Relaxed point defects in Sm2Zr2O7 (Fd-3m)

Each is one defect in a periodic cell, named by the atoms that it adds and removes. Nearby atoms may have rearranged, and its site needn't be the most stable one. Unless it was free, the lattice is the bulk crystal's, which may come from another functional.

One O vacancy (O55Sm16Zr16, charge +2), loosely relaxed in r2SCAN:
87
Lattice="0 10.6195 0 -10.6195 0 0 0 0 10.6195" pbc="T T T"
Sm -10.6 0.011 0.009
Zr -2.629 2.647 0.006
Sm -2.598 7.936 0.013
Zr -7.945 8.003 0.028
O -1.334 4.002 0.913
O -6.671 9.473 0.971
O -9.21 1.331 1.327
O -1.68 1.327 1.327
O -4.005 3.527 1.329
O -9.304 4.411 1.287
O -7.008 6.633 1.324
O -3.974 6.633 1.323
O -0.953 6.639 1.326
O -3.993 9.738 1.312
O -9.299 8.859 1.366
O -6.68 3.789 1.679
O -1.328 9.273 1.738
Zr -2.628 0.003 2.647
Sm -10.603 2.648 2.647
Zr -7.946 5.267 2.625
Sm -2.594 5.345 2.644
Sm -5.295 7.947 2.687
Zr -0.01 7.926 2.666
Zr -5.216 2.8 2.797
Sm -8.147 10.498 2.769
O -4.002 1.331 3.513
O -9.274 6.603 3.541
O -6.673 1.68 3.798
O -8.869 3.945 3.946
O -1.333 0.913 4
O -4.331 4.02 4.02
O -1.314 3.968 3.967
O -6.619 6.161 3.958
O -1.332 7.006 3.981
O -6.659 9.247 4.011
O -9.728 9.25 4.024
O -3.556 9.301 3.969
O -9.302 1.288 4.409
O -4.004 6.662 4.399
Zr -7.945 2.626 5.267
Sm -2.593 2.648 5.341
Sm -10.61 5.297 5.296
Zr -5.321 5.347 5.35
Sm -7.983 7.948 5.334
Zr -2.655 7.962 5.312
Sm -5.308 10.581 5.305
Zr -0.013 10.607 5.347
O -6.62 3.959 6.168
O -1.333 9.291 6.268
O -7.008 1.325 6.635
O -3.975 1.319 6.622
O -0.954 1.327 6.636
O -9.275 3.544 6.604
O -9.318 6.637 6.641
O -6.299 6.635 6.634
O -1.744 6.637 6.636
O -4.005 8.872 6.609
O -4.002 4.398 6.661
O -9.276 9.731 6.67
O -1.331 3.984 7.003
O -6.624 9.311 7.102
Sm -2.595 0.009 7.931
Sm -5.291 2.682 7.949
Zr -0.013 2.666 7.926
Zr -5.323 7.921 7.92
Zr -7.944 0.027 8.006
Sm -7.977 5.327 7.952
Zr -2.654 5.313 7.96
Sm -10.617 7.982 7.983
O -9.3 1.366 8.86
O -4.007 6.608 8.872
O -9.73 4.025 9.249
O -4.337 9.252 9.249
O -1.33 1.742 9.274
O -6.648 4.011 9.253
O -3.556 3.971 9.3
O -1.332 6.269 9.289
O -6.625 7.108 9.308
O -8.871 9.329 9.329
O -1.317 9.31 9.312
O -6.674 0.971 9.476
O -3.996 1.317 9.74
O -9.278 6.669 9.728
Sm -8.145 2.777 10.5
Zr -5.212 10.476 10.474
Sm -5.293 5.313 10.582
Zr -0.015 5.348 10.607

One O vacancy (O55Sm16Zr16, charge +1, atomic moments summing to 0.4 μB), loosely relaxed in r2SCAN:
87
Lattice="0 10.6195 0 -10.6195 0 0 0 0 10.6195" pbc="T T T"
Sm -10.607 0.01 0.009
Zr -2.686 2.634 0.017
Zr -7.946 8.001 0.023
Sm -2.627 7.964 0.029
O -1.324 3.976 0.893
O -6.674 9.468 0.969
O -9.225 1.333 1.324
O -1.701 1.326 1.326
O -3.967 3.661 1.333
O -9.3 4.407 1.29
O -7.007 6.634 1.324
O -3.975 6.633 1.32
O -0.952 6.637 1.325
O -3.966 9.611 1.317
O -9.299 8.862 1.361
O -6.676 3.798 1.683
O -1.323 9.295 1.759
Zr -2.687 0.018 2.634
Sm -10.612 2.647 2.647
Zr -7.945 5.27 2.627
Sm -2.626 5.312 2.624
Zr -5.224 2.692 2.69
Sm -5.277 7.949 2.676
Zr -0.019 7.935 2.665
Sm -8.127 10.511 2.758
O -9.279 6.6 3.534
O -3.966 1.335 3.659
O -6.673 1.684 3.8
O -8.871 3.948 3.947
O -1.322 0.89 3.975
O -4.356 3.974 3.973
O -1.316 3.967 3.966
O -6.63 6.172 3.968
O -1.324 7.021 3.993
O -9.706 9.25 4.022
O -6.651 9.251 4.011
O -3.574 9.297 3.975
O -9.299 1.291 4.406
O -3.996 6.649 4.388
Zr -7.945 2.628 5.269
Sm -2.624 2.627 5.308
Zr -5.306 5.318 5.318
Sm 0.001 5.296 5.293
Sm -7.964 7.943 5.338
Zr -2.656 7.963 5.31
Sm -5.285 10.591 5.311
Zr -0.02 10.607 5.337
O -6.631 3.969 6.173
O -1.325 9.28 6.253
O -7.006 1.326 6.635
O -3.973 1.322 6.632
O -0.953 1.326 6.636
O -9.279 3.536 6.6
O -3.995 4.385 6.648
O -9.316 6.636 6.641
O -6.247 6.635 6.635
O -1.757 6.637 6.637
O -3.998 8.885 6.622
O -9.279 9.734 6.67
O -1.323 3.994 7.017
O -6.634 9.3 7.097
Zr -0.02 2.666 7.934
Sm -7.957 5.327 7.947
Zr -7.945 0.025 8.002
Sm -2.626 0.024 7.965
Sm -5.278 2.678 7.952
Zr -2.656 5.31 7.961
Zr -5.307 7.953 7.952
Sm -0.009 7.982 7.981
O -9.3 1.361 8.863
O -3.999 6.621 8.884
O -9.709 4.023 9.249
O -1.323 1.761 9.296
O -6.642 4.011 9.254
O -3.572 3.976 9.296
O -1.325 6.255 9.278
O -6.635 7.1 9.299
O -8.873 9.326 9.325
O -4.36 9.297 9.298
O -1.316 9.311 9.315
O -6.675 0.968 9.471
O -3.966 1.316 9.612
O -9.281 6.671 9.731
Sm -8.121 2.767 10.505
Sm -5.282 5.315 10.586
Zr -0.021 5.338 10.607
Zr -5.225 10.581 10.581

One Sm vacancy (O56Sm15Zr16, charge -3), loosely relaxed in r2SCAN:
87
Lattice="0 10.6195 0 -10.6195 0 0 0 0 10.6195" pbc="T T T"
Zr -2.696 2.7 -0.001
Sm -2.54 8.081 0.121
O -1.311 3.975 0.926
O -6.646 9.31 0.928
O -6.13 1.333 1.32
O -4.007 3.678 1.33
O -9.293 4.49 1.328
O -6.942 6.613 1.33
O -3.954 6.666 1.302
O -0.925 6.654 1.306
O -3.966 9.696 1.308
O -9.2 1.425 1.421
O -2.021 1.45 1.446
O -9.17 8.595 1.446
O -6.637 3.984 1.799
O -1.445 9.175 2.028
Sm -0.12 2.554 2.547
Sm -8.078 10.501 2.542
Zr -2.695 0.004 2.696
Zr -5.32 2.655 2.652
Zr -7.964 5.301 2.653
Sm -2.673 5.316 2.664
Zr -10.617 7.922 2.696
Sm -5.305 7.946 2.664
O -4.007 1.333 3.677
O -9.285 6.615 3.677
O -1.311 0.934 3.972
O -6.639 1.797 3.975
O -8.822 3.981 3.978
O -4.361 3.992 3.988
O -1.317 3.965 3.955
O -6.627 6.258 3.989
O -1.332 6.942 4.003
O -9.688 9.31 3.969
O -6.663 9.302 3.952
O -3.676 9.287 4.002
O -3.99 6.628 4.362
O -9.29 1.327 4.485
Zr 0 0.001 5.307
Zr -7.963 2.654 5.296
Sm -2.667 2.67 5.303
Sm -10.618 5.314 5.309
Zr -5.308 5.311 5.306
Sm -7.95 7.946 5.311
Zr -2.653 7.966 5.316
Sm -5.308 10.615 5.309
O -1.33 9.295 6.127
O -6.624 3.99 6.251
O -6.939 1.333 6.609
O -0.924 1.313 6.65
O -9.282 3.68 6.611
O -3.989 4.365 6.624
O -6.258 6.626 6.627
O -1.793 6.64 6.635
O -3.987 8.817 6.629
O -9.309 9.69 6.647
O -3.949 1.31 6.66
O -9.304 6.663 6.667
O -1.33 4.008 6.937
O -6.614 9.286 6.938
Zr -7.92 -0.001 7.918
Zr -10.615 2.703 7.92
Sm -5.305 2.668 7.942
Sm -7.944 5.309 7.949
Zr -2.652 5.32 7.961
Zr -5.299 7.965 7.962
Sm -2.531 0.132 8.081
Sm -10.5 8.075 8.075
O -9.167 1.45 8.588
O -3.982 6.636 8.814
O -1.442 2.03 9.172
O -8.593 9.174 9.171
O -1.417 9.202 9.2
O -6.646 0.929 9.304
O -9.688 3.971 9.308
O -6.659 3.951 9.303
O -3.672 4.007 9.283
O -1.325 6.133 9.288
O -6.612 6.943 9.285
O -4.49 9.29 9.29
O -3.965 1.31 9.691
O -9.306 6.651 9.69
Sm -8.072 2.54 10.496
Zr -5.308 0.001 10.615
Zr -10.618 5.312 10.617
Sm -5.308 5.309 10.613
Zr -7.92 7.923 10.618

One Zr vacancy (O56Sm16Zr15, charge -4), loosely relaxed in r2SCAN:
87
Lattice="0 10.6195 0 -10.6195 0 0 0 0 10.6195" pbc="T T T"
Sm -10.617 0.002 0.004
Sm -7.936 2.68 0.033
Zr -7.962 7.96 0
O -1.305 3.957 0.905
O -6.66 9.313 0.908
O -9.292 1.336 1.331
O -6.198 1.343 1.343
O -1.729 1.328 1.329
O -4.01 3.57 1.275
O -9.275 4.415 1.347
O -7.052 6.607 1.276
O -3.986 6.633 1.265
O -0.905 6.66 1.304
O -9.288 8.894 1.33
O -3.957 9.709 1.303
O -1.329 9.288 1.724
O -6.616 4.001 1.787
Sm -7.94 0.037 2.678
Sm -10.583 2.687 2.69
Zr -5.252 2.735 2.733
Sm -2.747 5.31 2.736
Zr -7.883 5.365 2.737
Sm -5.306 7.87 2.74
Zr -10.618 7.96 2.657
Zr -2.658 10.617 2.657
O -4.008 1.278 3.574
O -9.343 6.607 3.57
O -4.134 3.904 3.9
O -6.714 6.485 3.904
O -1.304 0.905 3.957
O -6.615 1.785 4.001
O -8.836 4.003 4.005
O -1.283 3.987 3.987
O -1.274 7.051 4.011
O -9.707 9.312 3.958
O -6.64 9.337 3.982
O -3.572 9.343 4.01
O -3.901 6.714 4.128
O -9.274 1.345 4.412
Zr -2.737 7.881 5.249
Sm -2.749 2.736 5.301
Sm -0.002 5.309 5.312
Sm -7.88 7.867 5.31
Zr -10.618 10.617 5.309
Sm -5.316 10.611 5.311
Zr -7.88 2.734 5.366
O -1.348 9.275 6.204
O -6.711 3.897 6.488
O -7.056 1.27 6.603
O -3.982 1.267 6.632
O -9.339 3.569 6.611
O -9.345 6.632 6.64
O -1.788 6.614 6.614
O -4.006 8.832 6.613
O -0.904 1.304 6.661
O -3.898 4.127 6.71
O -6.489 6.71 6.716
O -9.317 9.706 6.663
O -1.268 4.014 7.056
O -6.608 9.341 7.053
Sm -5.299 2.741 7.876
Zr -2.736 5.248 7.88
Sm -7.875 5.298 7.875
Zr -5.37 7.877 7.881
Sm -0.037 7.94 7.94
Sm -2.679 10.573 7.939
Zr -10.618 2.657 7.962
Zr -7.962 10.618 7.961
O -4.005 6.611 8.832
O -9.288 1.329 8.899
O -6.66 0.907 9.313
O -1.327 1.726 9.29
O -9.704 3.957 9.314
O -6.633 3.977 9.343
O -3.575 4.007 9.339
O -1.347 6.2 9.273
O -6.607 7.053 9.344
O -8.896 9.289 9.291
O -4.411 9.269 9.272
O -1.326 9.29 9.297
O -3.957 1.303 9.708
O -9.317 6.662 9.708
Zr -2.658 2.657 10.618
Sm -5.314 5.31 10.613
Zr 0.001 5.308 10.618
Sm -2.683 7.934 10.577
Zr -5.308 10.616 10.616

One Zr vacancy (O56Sm16Zr15, charge -3, atomic moments summing to 0.9 μB), loosely relaxed in r2SCAN:
87
Lattice="0 10.6195 0 -10.6195 0 0 0 0 10.6195" pbc="T T T"
Sm 0 0.001 0.002
Sm -7.944 2.673 0.023
Zr -7.965 7.964 -0.001
O -1.303 3.957 0.903
O -6.661 9.316 0.906
O -9.292 1.335 1.331
O -6.195 1.347 1.347
O -1.728 1.327 1.328
O -4.002 3.571 1.286
O -7.052 6.614 1.285
O -3.981 6.633 1.267
O -0.904 6.66 1.302
O -9.29 8.894 1.329
O -3.958 9.711 1.301
O -9.272 4.418 1.351
O -1.328 9.289 1.722
O -6.612 4.005 1.791
Sm -7.947 0.027 2.672
Sm -10.592 2.68 2.682
Zr -5.263 2.724 2.724
Sm -2.723 5.304 2.713
Zr -7.892 5.356 2.727
Sm -5.311 7.89 2.712
Zr -10.618 7.964 2.653
Zr -2.654 10.617 2.652
O -4.001 1.286 3.575
O -9.334 6.615 3.572
O -4.129 3.915 3.91
O -6.704 6.49 3.912
O -1.304 0.903 3.959
O -6.612 1.788 4.006
O -8.833 4.006 4.009
O -1.276 3.985 3.985
O -1.289 7.049 4.001
O -9.71 9.314 3.959
O -6.64 9.34 3.978
O -3.574 9.327 4
O -3.913 6.701 4.125
O -9.272 1.348 4.415
Sm -2.722 2.72 5.302
Sm -0.003 5.31 5.313
Sm -7.897 7.892 5.311
Zr -2.724 7.893 5.263
Zr -10.618 10.617 5.309
Sm -5.318 10.611 5.312
Zr -7.893 2.723 5.356
O -1.351 9.271 6.203
O -6.705 3.904 6.493
O -7.054 1.282 6.613
O -3.981 1.269 6.63
O -9.328 3.571 6.619
O -9.341 6.631 6.638
O -1.792 6.61 6.61
O -4.009 8.828 6.61
O -0.903 1.303 6.66
O -3.907 4.124 6.702
O -6.495 6.706 6.711
O -9.318 9.71 6.662
O -1.278 4.006 7.055
O -6.615 9.334 7.053
Sm -5.299 2.724 7.897
Sm -7.891 5.301 7.9
Zr -2.725 5.259 7.89
Zr -5.361 7.889 7.892
Sm -0.02 7.94 7.943
Sm -2.676 10.586 7.943
Zr -10.618 2.652 7.967
Zr -7.966 10.617 7.966
O -4.008 6.609 8.828
O -9.29 1.327 8.9
O -6.66 0.906 9.315
O -1.328 1.724 9.29
O -9.707 3.956 9.317
O -6.633 3.976 9.349
O -3.576 3.999 9.33
O -1.35 6.198 9.271
O -6.615 7.05 9.336
O -8.898 9.289 9.291
O -4.416 9.268 9.268
O -1.328 9.285 9.291
O -3.958 1.302 9.709
O -9.317 6.661 9.71
Zr -2.654 2.652 10.617
Zr -10.618 5.307 10.618
Sm -5.313 5.311 10.616
Sm -2.68 7.939 10.59
Zr -5.308 10.616 10.616

One interstitial Sm atom (O56Sm17Zr16, charge +3), loosely relaxed in r2SCAN:
89
Lattice="0 10.6195 0 -10.6195 0 0 0 0 10.6195" pbc="T T T"
Zr -2.694 2.702 0.039
Zr -7.916 7.924 0.04
Sm -7.934 2.685 0.115
O -1.373 4.102 0.819
O -6.519 9.247 0.824
O -3.9 6.716 1.246
O -6.3 1.269 1.284
O -9.35 4.318 1.285
O -0.666 6.683 1.28
O -3.936 9.952 1.281
O -9.294 1.332 1.371
O -1.712 1.43 1.367
O -4.096 3.634 1.443
O -6.985 6.522 1.442
O -9.19 8.905 1.366
O -1.3 9.319 1.636
O -6.82 3.798 2.107
Sm -2.191 5.498 2.463
Sm -5.118 8.424 2.464
Sm -5.247 5.373 2.592
Zr -2.534 0.05 2.657
Zr -5.357 2.353 2.701
Sm -0.02 2.576 2.747
Zr -8.265 5.262 2.702
Zr -10.57 8.085 2.657
Sm -8.048 10.603 2.738
O -3.94 1.268 3.644
O -9.349 6.68 3.643
O -1.412 4.023 3.949
O -1.371 7.141 3.862
O -6.604 9.206 3.942
O -3.473 9.246 3.861
O -1.283 0.951 4
O -6.676 1.542 4.019
O -9.077 3.945 4.021
O -9.665 9.335 3.999
O -4.763 3.797 4.166
O -6.821 5.853 4.167
O -4.099 6.521 4.329
O -9.293 1.326 4.435
Zr -7.955 2.664 5.299
Sm -2.772 2.686 5.279
Sm -7.936 7.847 5.283
Zr -2.696 7.923 5.26
Sm -0.016 5.227 5.392
Sm -5.401 10.599 5.388
Zr -0.011 10.607 5.36
Zr -5.357 5.262 5.611
O -1.362 9.257 6.171
O -6.674 3.942 6.422
O -1.716 6.596 6.534
O -4.022 8.905 6.533
O -7.092 1.326 6.637
O -4.024 1.323 6.637
O -9.292 3.528 6.638
O -9.291 6.593 6.645
O -0.946 1.287 6.675
O -3.941 4.317 6.696
O -6.301 6.677 6.697
O -9.33 9.669 6.673
O -1.283 3.964 7.009
O -6.655 9.335 7.009
Sm -2.613 0.055 7.907
Zr -2.535 5.304 7.915
Sm -10.564 8.005 7.907
Zr -5.314 8.085 7.914
Sm -5.395 2.572 7.985
Zr -0.012 2.603 7.975
Sm -8.04 5.216 7.988
Zr -8.016 10.606 7.975
O -3.936 6.683 8.631
O -9.33 1.288 8.909
O -6.656 0.952 9.248
O -9.667 3.963 9.248
O -1.256 9.362 9.225
O -1.362 1.789 9.324
O -3.478 4.1 9.337
O -1.301 6.325 9.264
O -6.517 7.146 9.339
O -8.83 9.257 9.324
O -4.294 9.318 9.264
O -6.597 4.015 9.379
O -4.022 1.428 9.68
O -9.189 6.597 9.677
Sm -5.123 5.499 10.155
Zr -5.314 0.047 10.499
Zr -10.57 5.305 10.499
Sm -2.542 8.079 10.503
Sm -10.557 0.061 10.58

One interstitial Zr atom (O56Sm16Zr17, charge +4), loosely relaxed in r2SCAN:
89
Lattice="0 10.6195 0 -10.6195 0 0 0 0 10.6195" pbc="T T T"
Sm -7.981 2.638 0.018
Zr -2.674 2.706 0.019
Zr -7.91 7.942 0.021
O -1.351 4.069 0.853
O -6.55 9.267 0.855
O -6.295 1.311 1.271
O -9.306 4.323 1.271
O -4 6.617 1.34
O -0.726 6.687 1.278
O -3.931 9.888 1.275
O -9.309 1.319 1.358
O -1.75 1.426 1.368
O -9.193 8.87 1.366
O -4.135 3.839 1.477
O -6.782 6.485 1.478
O -1.293 9.325 1.66
O -6.718 3.901 2.117
Sm -2.219 5.467 2.495
Sm -5.149 8.397 2.496
Zr -5.269 5.349 2.612
Zr -2.554 0.041 2.658
Zr -5.349 2.379 2.693
Sm -0.023 2.582 2.727
Zr -8.24 5.268 2.695
Zr -10.576 8.065 2.659
Sm -8.042 10.606 2.72
O -3.926 1.311 3.64
O -9.305 6.695 3.639
O -1.349 7.109 3.895
O -3.508 9.267 3.894
O -1.28 0.94 3.995
O -6.66 1.576 4.003
O -9.044 3.96 4.005
O -1.388 4.002 3.973
O -6.626 9.23 3.963
O -9.675 9.339 3.996
O -4.77 3.901 4.06
O -6.717 5.845 4.06
O -4.134 6.484 4.12
O -9.289 1.33 4.432
Sm -2.674 2.636 5.328
Zr -7.954 2.665 5.297
Sm -7.985 7.946 5.331
Zr -2.675 7.944 5.257
Sm -0.013 5.244 5.389
Sm -5.383 10.599 5.382
Zr -0.004 10.614 5.351
Zr -5.349 5.27 5.582
O -1.368 9.253 6.164
O -6.658 3.959 6.383
O -1.751 6.595 6.537
O -4.024 8.87 6.536
O -7.088 1.33 6.632
O -9.287 3.53 6.634
O -4.012 1.309 6.65
O -0.965 1.295 6.668
O -3.925 4.323 6.65
O -9.305 6.608 6.659
O -6.294 6.692 6.651
O -9.324 9.652 6.669
O -1.279 3.968 7.019
O -6.651 9.339 7.02
Sm -2.632 0.028 7.937
Zr -2.554 5.304 7.921
Sm -10.59 7.986 7.942
Zr -5.315 8.065 7.92
Sm -5.378 2.579 7.981
Zr -0.004 2.614 7.968
Sm -8.034 5.234 7.983
Zr -8.004 10.615 7.968
O -3.932 6.687 8.69
O -9.323 1.295 8.928
O -6.65 0.942 9.244
O -9.676 3.968 9.244
O -1.367 1.799 9.33
O -3.508 4.069 9.315
O -1.295 6.3 9.259
O -6.549 7.112 9.316
O -8.819 9.252 9.332
O -4.318 9.324 9.259
O -1.292 9.328 9.264
O -6.618 3.995 9.354
O -4.024 1.427 9.715
O -9.193 6.596 9.712
Sm -5.152 5.467 10.182
Zr -5.315 0.042 10.519
Zr -10.577 5.304 10.519
Sm -2.578 8.045 10.54
Sm -10.582 0.031 10.6

One interstitial Zr atom (O56Sm16Zr17, charge +3, atomic moments summing to 0.8 μB), loosely relaxed in r2SCAN:
89
Lattice="0 10.6195 0 -10.6195 0 0 0 0 10.6195" pbc="T T T"
Sm -7.968 2.65 0.033
Zr -2.689 2.714 0.038
Zr -7.904 7.932 0.036
O -1.329 4.046 0.878
O -6.574 9.295 0.872
O -6.283 1.311 1.273
O -9.297 4.343 1.276
O -4.003 6.641 1.306
O -0.797 6.698 1.266
O -3.923 9.846 1.269
O -9.302 1.319 1.354
O -1.755 1.413 1.364
O -4.097 3.766 1.426
O -6.831 6.54 1.427
O -9.211 8.862 1.36
O -1.288 9.33 1.673
O -6.728 3.874 2.079
Sm -2.301 5.423 2.526
Sm -5.183 8.364 2.508
Zr -5.284 5.35 2.596
Zr -2.565 0.035 2.658
Zr -5.334 2.403 2.683
Sm -0.02 2.6 2.714
Zr -8.19 5.278 2.688
Zr -10.589 8.04 2.657
Sm -8.033 10.597 2.717
O -3.929 1.31 3.639
O -9.299 6.686 3.629
O -1.346 7.092 3.904
O -3.52 9.271 3.897
O -1.283 0.937 3.99
O -6.656 1.589 4
O -9.025 3.963 4.001
O -1.383 3.974 3.985
O -6.639 9.237 3.975
O -9.686 9.329 3.988
O -4.719 3.913 4.07
O -6.704 5.9 4.086
O -4.1 6.532 4.238
O -9.289 1.326 4.431
Zr -2.699 7.92 5.246
Sm -2.681 2.642 5.328
Zr -7.959 2.659 5.3
Sm -7.972 7.934 5.324
Zr -0.014 10.603 5.346
Sm -0.015 5.253 5.354
Sm -5.372 10.604 5.364
Zr -5.328 5.287 5.589
O -1.366 9.254 6.166
O -6.656 3.96 6.372
O -1.737 6.603 6.545
O -4.016 8.885 6.545
O -7.082 1.331 6.635
O -9.284 3.535 6.638
O -9.307 6.604 6.649
O -4.015 1.308 6.65
O -0.959 1.294 6.669
O -3.929 4.31 6.668
O -6.303 6.686 6.671
O -9.322 9.654 6.667
O -1.276 3.97 7.007
O -6.651 9.339 7.008
Sm -2.631 0.025 7.932
Zr -2.543 5.304 7.916
Sm -10.587 7.983 7.938
Zr -5.312 8.073 7.916
Sm -5.377 2.579 7.978
Zr -0.009 2.617 7.974
Sm -8.04 5.239 7.979
Zr -8.004 10.611 7.97
O -3.935 6.682 8.669
O -9.315 1.304 8.924
O -6.646 0.937 9.248
O -1.359 1.799 9.329
O -9.688 3.976 9.254
O -6.619 3.999 9.35
O -3.496 4.071 9.312
O -1.292 6.289 9.255
O -6.552 7.12 9.308
O -8.82 9.262 9.328
O -4.33 9.324 9.257
O -1.292 9.325 9.262
O -4.016 1.416 9.708
O -9.206 6.605 9.713
Sm -5.142 5.478 10.168
Zr -5.308 0.038 10.53
Zr -10.587 5.312 10.543
Sm -10.581 0.031 10.592
Sm -2.562 8.042 10.584

O in place of one Sm atom (O57Sm15Zr16, charge -1), loosely relaxed in r2SCAN:
88
Lattice="0 10.6195 0 -10.6195 0 0 0 0 10.6195" pbc="T T T"
Zr -0.071 5.294 0.007
Zr -2.849 2.534 0.068
Sm -5.232 5.217 0.068
Zr -8.003 7.986 0.116
Sm -2.541 8.012 0.25
O -1.321 3.875 0.814
O -6.712 9.468 0.948
O -9.275 4.426 1.208
O -6.99 6.591 1.219
O -4.519 1.296 1.322
O -1.808 1.274 1.302
O -3.936 6.637 1.346
O -4.015 9.413 1.309
O -9.038 1.43 1.42
O -3.912 3.826 1.389
O -0.949 6.57 1.407
O -9.238 8.643 1.547
O -6.62 3.765 1.657
O -1.558 9.092 2.138
Sm -0.141 2.434 2.435
Zr -2.862 0.069 2.583
Zr -7.93 5.204 2.567
Zr -5.168 2.672 2.706
Sm -2.634 5.307 2.708
Sm -5.316 7.927 2.694
Sm -8.2 10.445 2.698
Zr -0.051 7.886 2.783
O -9.254 6.497 3.54
O -6.63 1.663 3.796
O -1.314 0.8 3.897
O -3.92 1.375 3.858
O -8.791 3.874 3.866
O -1.256 3.88 3.891
O -6.561 6.082 3.867
O -4.303 3.991 3.996
O -6.693 9.235 4.022
O -3.758 9.323 3.979
O -9.736 9.196 4.105
O -1.269 6.921 4.209
O -3.982 6.656 4.35
O -9.268 1.218 4.446
Sm -10.403 5.119 5.122
Zr -7.937 2.594 5.232
Sm -5.296 0.004 5.309
Zr -0.051 0.01 5.314
Sm -2.642 2.693 5.321
Zr -5.323 5.321 5.303
Zr -2.72 8.037 5.261
Sm -7.998 8.083 5.457
O -6.594 3.932 6.089
O -1.344 9.285 6.257
O -9.293 3.543 6.489
O -6.998 1.321 6.649
O -3.96 1.361 6.649
O -0.976 1.382 6.582
O -9.396 6.628 6.626
O -6.226 6.657 6.616
O -4.047 8.998 6.589
O -4.004 4.345 6.656
O -9.304 9.691 6.703
O -1.296 4.19 6.943
O -2.215 6.869 6.87
O -6.657 9.327 7.059
Sm -0.249 7.832 7.822
Sm -5.311 2.73 7.903
Zr -0.073 2.76 7.889
Zr -5.237 7.994 7.933
Zr -7.964 0.073 7.967
Sm -2.6 0.195 7.989
Zr -2.749 5.277 8.035
Sm -8.007 5.515 8.088
O -9.187 1.546 8.558
O -4.215 6.514 8.91
O -1.543 2.072 9.121
O -6.842 7.462 9.13
O -9.754 4.091 9.19
O -6.696 4.063 9.244
O -3.722 3.953 9.336
O -1.399 6.28 9.319
O -4.158 9.257 9.293
O -4.046 1.287 9.425
O -9.256 9.398 9.402
O -1.022 9.424 9.417
O -6.753 0.832 9.522
O -9.313 6.672 9.74
O -10.429 10.04 10.005
Sm -8.213 2.68 10.419
Zr -5.165 10.524 10.561

O in place of one Sm atom (O57Sm15Zr16, charge -3), loosely relaxed in r2SCAN:
88
Lattice="0 10.6195 0 -10.6195 0 0 0 0 10.6195" pbc="T T T"
Zr -7.933 7.896 0.008
Zr -2.692 2.777 0.07
Sm -2.563 7.888 0.193
O -6.683 9.382 0.856
O -6.007 1.411 1.228
O -1.319 3.969 1.2
O -9.299 4.523 1.293
O -0.916 6.58 1.319
O -4.002 9.636 1.335
O -1.958 1.394 1.391
O -3.97 3.665 1.356
O -3.961 6.603 1.377
O -6.933 6.653 1.371
O -9.195 8.601 1.436
O -9.144 1.458 1.469
O -6.653 3.978 1.763
O -1.502 9.088 2.052
Sm -8.133 10.409 2.493
Sm -0.093 2.524 2.645
Zr -7.985 5.314 2.641
Zr -5.329 2.659 2.672
Sm -2.619 5.263 2.72
Sm -5.279 7.903 2.738
Zr -0.008 7.886 2.682
Zr -2.7 10.596 2.677
O -4.041 1.304 3.617
O -9.25 6.651 3.694
O -6.68 1.774 3.942
O -6.703 9.272 3.934
O -9.789 9.363 3.949
O -1.359 0.891 4.026
O -1.293 3.937 4.02
O -8.837 3.983 3.97
O -4.355 3.97 4.013
O -6.6 6.179 4.004
O -1.307 6.909 4.038
O -3.667 9.279 4.047
O -3.995 6.624 4.393
O -9.387 1.398 4.598
Sm -5.371 0.023 5.239
Zr -7.962 2.666 5.288
Sm -0.002 5.341 5.326
Zr -2.632 7.893 5.347
Zr -0.03 0.011 5.394
Sm -2.625 2.652 5.366
Zr -5.275 5.279 5.35
Sm -7.94 7.954 5.371
O -1.324 9.245 6.222
O -6.612 3.967 6.264
O -6.971 1.32 6.567
O -3.996 1.261 6.627
O -9.278 3.712 6.635
O -6.254 6.624 6.628
O -9.243 9.693 6.608
O -3.956 4.32 6.682
O -1.908 6.547 6.669
O -9.336 6.711 6.721
O -3.941 8.78 6.684
O -0.996 1.363 6.77
O -1.287 4.016 6.793
O -6.568 9.282 6.957
Zr -7.891 0.021 7.929
Sm -5.308 2.681 7.928
Zr -10.554 2.803 7.911
Sm -2.74 10.441 7.904
Sm -7.96 5.333 8.02
Zr -5.285 7.885 7.985
Zr -2.548 5.137 8.102
Sm -10.447 8.157 8.154
O -9.176 1.466 8.58
O -3.965 6.565 8.869
O -0.644 10.308 8.872
O -8.523 9.138 9.141
O -6.551 0.95 9.258
O -1.322 3.571 9.304
O -9.438 4.004 9.29
O -6.635 3.963 9.294
O -3.853 3.957 9.338
O -1.334 6.31 9.328
O -6.607 6.914 9.311
O -4.477 9.268 9.259
O -1.447 9.215 9.454
O -3.7 1.241 9.668
O -9.335 6.633 9.74
Zr -0.1 5.126 10.528
Zr -5.227 0.001 10.603
Sm -7.972 2.585 10.561
Sm -5.326 5.302 10.618
